Relaxed surfaces of SrTl5TiNbSe8 (P21212)

Miller indices refer to the conventional cell with roughly a = 7.6 Å, b = 7.8 Å, c = 15.9 Å. A slab's termination, or an adsorbate's site, needn't be the most stable one. Unless it was free, the lattice is the bulk crystal's, which may come from another functional.

A (001) slab (2 Nb, 16 Se, 2 Sr, 2 Ti and 10 Tl atoms), relaxed in r2SCAN+rVV10:
32
Lattice="7.6452 0 0 0 7.8135 0 0 0 30.1748" pbc="T T F"
Se 2.519 1.48 7.716
Se 5.126 6.334 7.716
Tl 0 0 8.762
Nb 3.823 0 9.044
Tl 3.823 3.907 9.293
Tl 0 3.907 9.525
Se 5.316 1.34 10.429
Se 2.33 6.474 10.429
Se 1.581 2.751 11.871
Se 6.064 5.062 11.871
Tl 0 0 12.479
Tl 3.823 0 12.999
Ti 0 3.907 13.232
Sr 3.823 3.907 13.776
Se 6.421 2.326 14.562
Se 1.224 5.488 14.562
Se 2.598 1.581 15.612
Se 5.047 6.233 15.612
Sr 0 0 16.399
Ti 3.823 0 16.943
Tl 0 3.907 17.176
Tl 3.823 3.907 17.696
Se 5.404 1.156 18.304
Se 2.241 6.658 18.304
Se 1.493 2.567 19.746
Se 6.152 5.246 19.746
Tl 3.823 0 20.65
Tl 0 0 20.882
Nb 0 3.907 21.131
Tl 3.823 3.907 21.413
Se 6.342 2.427 22.459
Se 1.303 5.387 22.459

A (012) slab (4 Nb, 32 Se, 4 Sr, 4 Ti and 20 Tl atoms), relaxed in r2SCAN+rVV10 with the first 16 atoms held:
64
Lattice="7.6452 0 0 0 22.279 0 0 0 26.4419" pbc="T T F"
Se 5.422 15.104 12.199
Se 5.283 4.01 12.382
Se 1.28 9.643 12.54
Se 1.211 20.876 12.617
Tl 0 1.688 12.83
Tl 0 12.571 13.083
Tl 3.823 12.479 13.173
Tl 3.823 1.242 13.269
Tl 0 17.94 13.279
Tl 0 6.703 13.376
Tl 3.823 6.611 13.466
Tl 3.823 17.494 13.718
Se 5.034 20.585 13.931
Se 5.103 9.539 14.009
Se 1.46 15.172 14.166
Se 1.599 4.078 14.349
Tl 4.283 1.323 7.997
Tl 0.417 12.294 8.038
Tl 4.566 18.063 7.967
Tl 0.46 1.212 8.143
Tl 4.134 12.22 8.18
Se 5.46 4.041 8.434
Se 5.456 15.208 8.389
Se 1.711 9.711 8.588
Se 1.799 20.855 8.793
Se 6.193 0.188 10.25
Se 2.553 2.185 10.298
Nb 4.007 4.138 10.343
Se 6.317 11.502 10.305
Se 2.386 13.561 10.278
Ti 4.029 15.319 10.309
Se 2.741 6.147 10.447
Se 6.547 7.534 10.365
Nb 0.149 9.548 10.424
Sr 0.15 15.776 10.409
Se 2.831 17.399 10.414
Se 6.497 18.654 10.353
Tl 0.124 4.48 10.468
Ti 0.141 20.685 10.467
Tl 3.929 9.226 10.838
Sr 3.909 20.396 11.063
Sr 7.574 21.268 15.647
Se 6.316 1.823 15.701
Se 6.201 13.147 15.743
Se 2.429 11.631 15.882
Se 6.242 17.125 15.948
Se 2.589 0.579 16.033
Se 2.266 7.662 16.039
Nb 3.707 9.59 15.993
Tl 7.465 9.862 15.953
Nb 7.585 15.08 16.035
Ti 3.789 20.804 16.005
Ti 7.638 3.81 16.104
Se 6.086 5.64 16.072
Se 2.171 19.015 16.105
Sr 3.763 3.507 16.44
Se 5.345 20.559 17.75
Se 5.083 9.739 17.937
Se 1.219 3.92 18.117
Tl 4.177 12.662 18.071
Se 1.143 15.102 18.082
Tl 4.064 17.833 18.133
Tl 0.189 6.732 18.289
Tl 0.209 17.926 18.376

A (010) slab (4 Nb, 32 Se, 4 Sr, 4 Ti and 20 Tl atoms), relaxed in r2SCAN+rVV10 with the first 26 atoms held:
64
Lattice="7.6452 0 0 0 15.8792 0 0 0 30.2943" pbc="T T F"
Se 1.599 11.195 12.046
Tl 3.823 1.594 13.194
Nb 0 1.953 13.194
Tl 3.823 5.322 13.194
Tl 0 5.947 13.194
Sr 3.823 9.252 13.194
Ti 0 9.854 13.194
Tl 3.823 13.621 13.194
Tl 0 13.75 13.194
Se 6.046 11.195 14.341
Se 6.185 3.352 14.504
Se 1.28 0.552 14.66
Se 1.211 8.504 14.781
Se 5.034 7.375 15.513
Se 5.103 15.327 15.634
Se 2.362 12.527 15.791
Se 2.224 4.684 15.953
Tl 3.823 2.129 17.101
Tl 0 2.258 17.101
Ti 3.823 6.025 17.101
Sr 0 6.627 17.101
Tl 3.823 9.932 17.101
Tl 0 10.557 17.101
Nb 3.823 13.926 17.101
Tl 0 14.285 17.101
Se 5.422 4.684 18.248
Se 4.953 15.468 7.836
Se 5.173 7.347 7.888
Se 2.427 12.452 8.022
Se 2.179 4.736 8.163
Tl 7.635 14.369 9.015
Tl 3.601 2.055 9.339
Ti 3.848 5.978 9.281
Tl 4.105 9.809 9.31
Nb 3.845 13.925 9.261
Tl 7.472 2.289 9.403
Sr 7.624 6.424 9.491
Tl 0.264 10.547 9.458
Se 5.383 4.492 10.453
Se 5.509 12.616 10.481
Se 2.486 15.258 10.766
Se 2.646 7.41 10.858
Se 6.441 8.479 11.648
Se 6.359 0.538 11.751
Se 1.42 3.37 11.851
Se 5.243 12.509 18.443
Se 2.536 15.341 18.543
Se 2.618 7.4 18.647
Se 6.468 8.469 19.437
Se 6.308 0.621 19.528
Se 1.687 3.263 19.813
Se 1.561 11.387 19.841
Tl 4.086 5.332 20.836
Sr 3.801 9.455 20.803
Tl 3.649 13.59 20.891
Nb 0.022 1.954 21.033
Tl 0.282 6.071 20.984
Ti 0.026 9.901 21.014
Tl 7.423 13.824 20.955
Tl 3.813 1.51 21.279
Se 6.002 11.143 22.131
Se 6.25 3.427 22.272
Se 1.35 8.532 22.406
Se 1.13 0.411 22.458

A (013) slab (6 Nb, 48 Se, 6 Sr, 6 Ti and 30 Tl atoms), relaxed in r2SCAN+rVV10 with the first 56 atoms held:
96
Lattice="7.6452 0 0 0 28.3126 0 0 0 31.5939" pbc="T T F"
Tl 0 8.509 12.082
Se 5.103 11.414 12.145
Tl 3.823 8.437 12.189
Se 2.224 21.084 12.371
Tl 0 3.484 12.534
Se 6.185 19.137 12.661
Se 1.211 0.412 12.933
Tl 3.823 3.133 13.052
Nb 0 17.268 13.084
Se 6.365 15.268 13.422
Tl 3.823 17.066 13.382
Se 1.599 6.126 13.553
Se 5.422 22.984 13.658
Tl 0 12.044 13.83
Se 2.542 13.842 13.79
Nb 3.823 11.842 14.128
Tl 0 25.977 14.16
Se 5.034 0.385 14.279
Se 2.362 9.973 14.551
Tl 3.823 25.626 14.678
Se 6.046 8.026 14.841
Tl 0 20.673 15.023
Se 1.28 17.696 15.067
Tl 3.823 20.601 15.13
Ti 0 6.324 15.308
Se 6.434 4.253 15.535
Se 1.46 23.437 15.574
Sr 0 1.28 15.788
Sr 3.823 5.987 15.806
Se 5.283 12.142 16.02
Se 2.612 3.013 16.059
Ti 3.823 0.942 16.286
Tl 0 14.978 16.464
Se 5.103 17.883 16.527
Tl 3.823 14.906 16.571
Se 2.224 27.553 16.753
Tl 0 9.953 16.916
Se 6.185 25.606 17.043
Se 1.211 6.881 17.315
Tl 3.823 9.602 17.434
Nb 0 23.737 17.466
Se 6.365 21.737 17.804
Tl 3.823 23.535 17.764
Se 1.599 12.595 17.936
Se 5.422 1.14 18.04
Tl 0 18.513 18.212
Se 2.542 20.311 18.172
Tl 0 4.133 18.542
Nb 3.823 18.311 18.51
Se 5.034 6.854 18.661
Se 2.362 16.442 18.933
Tl 3.823 3.782 19.06
Se 6.046 14.495 19.223
Se 1.28 24.165 19.449
Tl 0 27.142 19.405
Tl 3.823 27.07 19.512
Se 5 5.001 7.63
Tl 4.093 2.114 7.97
Tl 0.304 1.977 8.079
Se 1.634 27.939 9.188
Tl 7.587 5.399 9.305
Se 2.394 7.339 9.464
Nb 3.786 5.426 9.64
Se 5.088 22.335 9.955
Se 2.42 3.457 10.105
Tl 0.323 19.5 10.273
Se 6.052 1.529 10.39
Tl 4.006 19.56 10.367
Ti 0.022 28.117 10.914
Se 1.476 17.005 11.206
Se 6.451 26.115 11.24
Se 5.377 5.756 11.441
Sr 3.808 27.704 11.444
Sr 7.597 23.22 11.549
Se 2.56 24.886 11.763
Ti 3.832 22.856 11.885
Ti 0.009 12.723 19.709
Se 6.383 10.693 19.831
Sr 3.775 12.359 20.045
Se 1.555 1.51 20.153
Sr 7.631 7.875 20.15
Se 2.628 9.464 20.354
Se 5.299 18.574 20.388
Ti 3.845 7.462 20.68
Se 2.229 5.737 21.204
Tl 0.184 16.019 21.227
Tl 4.145 16.079 21.321
Se 6.242 3.809 21.489
Se 1.265 13.244 21.639
Nb 7.608 1.84 21.954
Se 6.216 28.24 22.13
Tl 3.764 1.867 22.289
Se 5.457 7.64 22.406
Tl 4.126 5.29 23.515
Tl 0.271 5.152 23.624
Se 1.177 2.266 23.964
